Relaxed structures: Cu(111) on CaWO4(112) (scheelite structure)

The metal film is strained to fit the substrate, and the learned potential PET-MAD placed it. DFT then relaxed the substrate's upper half and the film's two nearest planes, with the rest of the film rigid.

The interface (12 Ca, 68 Cu, 48 O and 12 W atoms), relaxed in r2SCAN+rVV10:
140
Lattice="0 6.7313 0 -14.7546 0 0 0 0 28.0867" pbc="T T F"
O -9.117 5.876 5.5
O -1.74 5.876 5.5
O -8.802 2.145 6.403
O -1.425 2.145 6.403
O -14.381 4.365 6.609
O -7.004 4.365 6.609
O -13.227 1.758 6.784
O -5.85 1.758 6.784
W -14.706 2.727 7.193
W -7.329 2.727 7.193
W -9.269 6.065 7.193
W -1.892 6.065 7.193
Ca -10.98 2.586 7.294
Ca -3.603 2.586 7.294
Ca -13.045 6.169 7.32
Ca -5.668 6.169 7.32
O -10.798 0.295 7.413
O -3.421 0.295 7.413
O -9.688 4.451 7.883
O -2.31 4.451 7.883
O -7.765 0.026 7.971
O -0.388 0.026 7.971
O -12.541 4.043 8.538
O -5.164 4.043 8.538
O -7.637 2.728 8.974
O -0.259 2.728 8.974
O -12.547 0.037 9.501
O -5.17 0.037 9.501
O -10.751 2.286 9.597
O -3.374 2.286 9.597
O -9.601 6.41 10.017
O -2.223 6.41 10.017
W -11.066 0.667 10.288
Ca -7.377 0.667 10.288
W -3.689 0.667 10.288
Ca 0 0.667 10.288
W -12.91 4.033 10.288
Ca -9.222 4.033 10.288
W -5.533 4.033 10.288
Ca -1.844 4.033 10.288
O -14.368 5.032 10.623
O -6.992 5.032 10.613
O -13.205 2.42 10.998
O -5.826 2.418 10.996
O -11.444 4.667 11.088
O -4.074 4.682 11.089
O -8.904 1.96 11.573
O -1.524 2.016 11.592
O -11.393 0.661 12.047
O -4.016 0.671 12.047
O -8.868 4.63 12.53
O -1.511 4.766 12.544
O -6.924 0.239 12.694
O -14.3 0.271 12.687
O -13.224 4.395 13.132
O -5.875 4.37 13.132
W -9.25 1.901 13.335
W -7.382 5.335 13.271
W -14.731 5.37 13.281
Ca -12.951 2.082 13.411
Ca -5.574 2.074 13.405
W -1.894 2.064 13.351
Ca -10.985 5.238 13.378
Ca -3.633 5.345 13.377
O -3.39 3.015 13.639
O -10.719 2.878 13.687
O -9.486 0.232 13.907
O -2.16 0.437 13.995
O -7.81 2.512 14.198
O -0.455 2.751 14.18
O -7.64 5.353 15.022
O -0.207 5.55 15.03
Cu -7.617 1.951 16.411
Cu -0.7 2.941 16.412
Cu -3.33 3.411 16.446
Cu -9.489 6.691 16.435
Cu -11.984 0.295 16.459
Cu -14.496 0.669 16.528
Cu -2.479 1.005 16.458
Cu -5.008 1.46 16.496
Cu -10.317 2.314 16.509
Cu -12.827 2.624 16.543
Cu -5.805 3.831 16.536
Cu -8.632 4.276 16.512
Cu -11.147 4.668 16.522
Cu -13.601 4.986 16.503
Cu -1.677 5.333 16.49
Cu -4.174 5.805 16.5
Cu -6.658 6.316 16.493
Cu -9.01 1.381 18.422
Cu -2.082 2.53 18.426
Cu -0.349 4.501 18.444
Cu -1.218 0.146 18.45
Cu -3.811 0.56 18.493
Cu -6.447 0.998 18.463
Cu -11.628 1.738 18.511
Cu -14.26 2.141 18.479
Cu -4.68 2.937 18.502
Cu -7.303 3.378 18.456
Cu -9.897 3.746 18.49
Cu -12.513 4.118 18.502
Cu -2.957 4.903 18.478
Cu -5.578 5.334 18.5
Cu -8.163 5.756 18.453
Cu -10.746 6.126 18.481
Cu -13.36 6.489 18.498
Cu -5.211 0.071 20.472
Cu -7.815 0.467 20.472
Cu -10.419 0.863 20.472
Cu -13.023 1.259 20.472
Cu -0.872 1.655 20.472
Cu -3.475 2.051 20.472
Cu -6.079 2.447 20.472
Cu -8.683 2.843 20.472
Cu -11.287 3.239 20.472
Cu -13.89 3.635 20.472
Cu -1.74 4.031 20.472
Cu -4.343 4.427 20.472
Cu -6.947 4.823 20.472
Cu -9.551 5.219 20.472
Cu -12.155 5.615 20.472
Cu -0.004 6.011 20.472
Cu -2.608 6.407 20.472
Cu -11.865 0.335 22.528
Cu -14.469 0.731 22.528
Cu -2.318 1.127 22.528
Cu -4.922 1.523 22.528
Cu -7.526 1.919 22.528
Cu -10.13 2.315 22.528
Cu -12.733 2.711 22.528
Cu -0.582 3.107 22.528
Cu -3.186 3.503 22.528
Cu -5.79 3.899 22.528
Cu -8.394 4.295 22.528
Cu -10.997 4.691 22.528
Cu -13.601 5.087 22.528
Cu -1.45 5.483 22.528
Cu -4.054 5.879 22.528
Cu -6.658 6.275 22.528
Cu -9.262 6.67 22.528

The substrate's slab alone (12 Ca, 48 O and 12 W atoms), relaxed in r2SCAN+rVV10:
72
Lattice="0 6.7313 0 -14.7546 0 0 0 0 28.0867" pbc="T T F"
O -9.117 5.876 5.5
O -1.74 5.876 5.5
O -8.802 2.145 6.403
O -1.425 2.145 6.403
O -14.381 4.365 6.609
O -7.004 4.365 6.609
O -13.227 1.758 6.784
O -5.85 1.758 6.784
W -14.706 2.727 7.193
W -7.329 2.727 7.193
W -9.269 6.065 7.193
W -1.892 6.065 7.193
Ca -10.98 2.586 7.294
Ca -3.603 2.586 7.294
Ca -13.045 6.169 7.32
Ca -5.668 6.169 7.32
O -10.798 0.295 7.413
O -3.421 0.295 7.413
O -9.688 4.451 7.883
O -2.31 4.451 7.883
O -7.765 0.026 7.971
O -0.388 0.026 7.971
O -12.541 4.043 8.538
O -5.164 4.043 8.538
O -7.637 2.728 8.974
O -0.259 2.728 8.974
O -12.547 0.037 9.501
O -5.17 0.037 9.501
O -10.751 2.286 9.597
O -3.374 2.286 9.597
O -9.601 6.41 10.017
O -2.223 6.41 10.017
W -11.066 0.667 10.288
Ca -7.377 0.667 10.288
W -3.689 0.667 10.288
Ca 0 0.667 10.288
W -12.91 4.033 10.288
Ca -9.222 4.033 10.288
W -5.533 4.033 10.288
Ca -1.844 4.033 10.288
O -14.363 5.03 10.573
O -6.985 5.03 10.573
O -13.225 2.418 10.99
O -5.848 2.418 10.99
O -11.428 4.662 11.074
O -4.051 4.662 11.074
O -8.962 1.973 11.601
O -1.585 1.973 11.601
O -11.436 0.657 12.037
O -4.058 0.657 12.037
O -8.831 4.676 12.603
O -1.454 4.676 12.603
O -14.289 0.252 12.698
O -6.912 0.252 12.698
O -13.175 4.41 13.176
O -5.797 4.41 13.176
Ca -12.995 2.117 13.288
Ca -5.618 2.117 13.288
Ca -10.929 5.263 13.256
Ca -3.552 5.263 13.256
W -9.269 1.974 13.383
W -1.892 1.974 13.383
W -14.707 5.369 13.386
W -7.329 5.369 13.386
O -10.748 2.944 13.791
O -3.37 2.944 13.791
O -9.597 0.337 13.967
O -2.22 0.337 13.967
O -7.797 2.558 14.174
O -0.419 2.558 14.174
O -7.491 5.558 15.078
O -0.114 5.558 15.078

The strained film alone (68 Cu atoms), relaxed in r2SCAN+rVV10:
68
Lattice="0 6.7313 0 -14.7546 0 0 0 0 28.0867" pbc="T T F"
Cu -12.44 0.066 17.415
Cu -0.289 0.462 17.415
Cu -2.893 0.858 17.415
Cu -5.497 1.253 17.415
Cu -8.101 1.649 17.415
Cu -10.704 2.045 17.415
Cu -13.308 2.441 17.415
Cu -1.157 2.837 17.415
Cu -3.761 3.233 17.415
Cu -6.365 3.629 17.415
Cu -8.969 4.025 17.415
Cu -11.572 4.421 17.415
Cu -14.176 4.817 17.415
Cu -2.025 5.213 17.415
Cu -4.629 5.609 17.415
Cu -7.233 6.005 17.415
Cu -9.837 6.401 17.415
Cu -4.298 0.344 19.405
Cu -6.902 0.74 19.405
Cu -9.506 1.136 19.405
Cu -12.11 1.532 19.405
Cu -14.714 1.928 19.405
Cu -2.563 2.324 19.405
Cu -5.166 2.72 19.405
Cu -7.77 3.116 19.405
Cu -10.374 3.512 19.405
Cu -12.978 3.908 19.405
Cu -0.827 4.304 19.405
Cu -3.431 4.7 19.405
Cu -6.034 5.096 19.405
Cu -8.638 5.492 19.405
Cu -11.242 5.888 19.405
Cu -13.846 6.284 19.405
Cu -1.695 6.68 19.405
Cu -8.307 0.228 21.413
Cu -10.911 0.624 21.413
Cu -13.514 1.02 21.413
Cu -1.363 1.416 21.413
Cu -3.967 1.812 21.413
Cu -6.571 2.208 21.413
Cu -9.175 2.604 21.413
Cu -11.778 3 21.413
Cu -14.382 3.396 21.413
Cu -2.231 3.792 21.413
Cu -4.835 4.188 21.413
Cu -7.439 4.584 21.413
Cu -10.043 4.98 21.413
Cu -12.646 5.375 21.413
Cu -0.495 5.772 21.413
Cu -3.099 6.167 21.413
Cu -5.703 6.563 21.413
Cu -12.357 0.096 23.469
Cu -0.206 0.492 23.469
Cu -2.81 0.888 23.469
Cu -5.414 1.284 23.469
Cu -8.018 1.68 23.469
Cu -10.621 2.076 23.469
Cu -13.225 2.472 23.469
Cu -1.074 2.868 23.469
Cu -3.678 3.264 23.469
Cu -6.282 3.66 23.469
Cu -8.885 4.056 23.469
Cu -11.489 4.452 23.469
Cu -14.093 4.848 23.469
Cu -1.942 5.244 23.469
Cu -4.546 5.639 23.469
Cu -7.15 6.035 23.469
Cu -9.753 6.431 23.469
